Crystal record: Zr3Ti3Ga2P (P-62m)

Zr3Ti3Ga2P was built from Zr3Ti3Ge2P (P-62m; itself a constructed crystal) by replacing Ge by Ga.

Method
We optimised the atoms and lattice with plane-wave r2SCAN, keeping the symmetry. For comparison we relaxed it with the hybrid HSE06 and PBEsol.

Computing times, on virtual CPUs of a shared Intel Xeon server
Method | k-points | One run
r2SCAN | 6×6×9 | 1.8 min on 1 CPU
PBEsol | 6×6×9 | 33 s on 1 CPU
r2SCAN+SOC | 6×6×9 | 2.2 min on 2 CPUs
HSE06 | 6×6×9 | 72 s on 8 CPUs
PBEsol+DMFT (w2dynamics) | 10×6×6 | not given
One run is the wall time to compute the 9-atom cell from scratch, at fixed geometry with those k-points, plus any analysis of its bands, orbitals and charges, which differs between methods. DMFT's k-points and times are for primitive cells, which can have fewer atoms, and one run covers its bands and all the iterations of its loop.

The formation energy's elemental references include orthorhombic P. The resistivity is only the part that phonons cause in a perfect, ordered crystal, by the Boltzmann equation with harmonic phonons and no thermal expansion. In tests, half of 74 compounds measured 1.1 to 2 times r2SCAN's value, or 1.2 to 2.1 times PBEsol's, in part from their defects. A quarter measured more, carbides often several times as much, and a few about a third less than was computed. The mean over directions is the inverse of the mean conductivity, and is near a polycrystal's value. HSE06 tends to make a metal's bands too wide and its moments too large, so a GGA is often nearer to measurement.

Properties
Formation energy (eV/atom): r2SCAN gives −0.834, HSE06 gives −0.839, PBEsol gives −0.808
Volume per atom (Å³): r2SCAN gives 17.81, HSE06 gives 17.68, PBEsol gives 17.35
Resistivity from phonons at 300 K (mean over directions), in μΩ cm: r2SCAN gives 39.2, PBEsol gives 42.7
Bulk modulus (GPa): PBEsol gives 137

It has no band gap in r2SCAN, and the states at the Fermi level are mainly Ti d and Zr d. It has none in HSE06 either. Dynamical mean-field theory (PBEsol+DMFT in w2dynamics; U = 3.7 eV and J = 0.57 eV on Ti d; a static U of 2 eV on P p) describes the paramagnet at 600 K. Such results depend on U and J, and some true Mott insulators stay metals. The paramagnet is a Fermi liquid. It has a mass enhancement of 1.1 and no large unscreened d moment.

Stability
At 0 K, r2SCAN finds no imaginary vibration in a supercell of 144 atoms.

Structure
data_Zr3Ti3Ga2P
_symmetry_space_group_name_H-M 'P-62m'
_symmetry_Int_Tables_number 189
_cell_length_a 7.12
_cell_length_b 7.12
_cell_length_c 3.652
_cell_angle_alpha 90
_cell_angle_beta 90
_cell_angle_gamma 120
loop_
_atom_site_label
_atom_site_fract_x
_atom_site_fract_y
_atom_site_fract_z
P1 0 0 0
Ti1 0 0.2424 0.5
Ga1 0.3333 0.6667 0.5
Zr1 0 0.6044 0